Relaxed point defects in KSr15Ir8Ta8O48 (P1)

Each is one defect in a periodic cell, named by the atoms that it adds and removes. Nearby atoms may have rearranged, and its site needn't be the most stable one. Unless it was free, the lattice is the bulk crystal's, which may come from another functional.

One O vacancy (Ir8KO47Sr15Ta8, net moment 0.9 μB), relaxed in r2SCAN:
79
Lattice="-0.0015 11.2204 -0.0001 5.6507 5.609 7.9514 5.6519 5.6098 -7.9516" pbc="T T T"
Sr 5.598 5.715 -6.013
O 5.991 8.528 -5.956
Sr 5.596 11.327 -5.97
O 5.936 14.027 -5.927
O 4.162 7.148 -4.24
O 4.375 9.909 -4.152
O 4.149 12.763 -4.183
O 4.388 15.526 -4.164
Ta 5.655 8.423 -3.988
Ir 2.832 11.222 -3.982
Ir 8.466 11.208 -3.961
Ta 5.657 14.026 -3.973
Ir 8.468 16.82 -3.975
O 6.919 6.916 -3.84
O 6.92 12.526 -3.792
O 7.142 9.686 -3.704
O 7.154 15.284 -3.743
Sr 2.778 8.351 -2.023
O 5.344 8.36 -2.036
Sr 5.668 11.148 -1.97
O 3.07 11.266 -1.959
O 8.744 11.268 -1.955
Sr 2.824 13.964 -2.019
O 5.367 14.024 -2.022
Sr 8.537 13.956 -1.952
Sr 5.679 16.746 -1.991
O 8.739 16.854 -1.963
Sr 8.497 19.568 -1.981
O 2.995 5.565 -1.931
O 1.414 1.403 -0.172
O 1.278 6.801 -0.172
O 7.162 9.699 -0.22
O 1.517 9.766 -0.225
O 6.957 12.483 -0.177
O 7.219 15.32 -0.209
O 7.002 18.11 -0.221
Ir 0.231 3.029 -0.019
Ta 2.856 5.654 0.034
Ir -0.001 8.405 -0.001
Ir 5.638 8.396 -0.01
Ta 2.83 11.222 0
Ta 8.473 11.219 0.004
Ir 5.629 14.012 -0.001
Ta 8.472 16.837 0.006
O 4.15 4.214 0.12
O 10.069 15.612 0.116
O 4.043 7.099 0.178
O 4.289 9.915 0.182
O 9.98 9.94 0.16
O 4.142 12.663 0.218
O 9.729 18.359 0.189
O 9.663 12.674 0.271
O 2.503 5.514 1.945
O 8.337 16.772 1.946
K 5.662 5.626 1.988
O 5.891 8.466 2.02
Sr 8.461 8.477 1.985
O 8.183 11.115 1.962
O 2.531 11.176 1.952
Sr 5.646 11.266 1.99
O 5.886 13.965 2.021
Sr 2.885 14.073 2.043
Sr 8.456 14.09 1.966
Sr 2.849 8.507 2.058
O 4.368 9.903 3.826
O 4.173 12.714 3.788
O 4.139 7.166 3.87
O 4.319 15.459 3.873
Ta 5.668 8.397 3.958
Ir 8.476 11.211 3.973
Ta 5.646 14.038 3.964
O 6.96 6.944 4.182
O 7.152 9.693 4.159
O 6.942 12.539 4.151
O 7.147 15.298 4.182
Sr 5.63 11.194 5.897
O 5.407 14.002 5.935
O 5.499 8.496 5.967
Sr 5.657 16.777 5.959
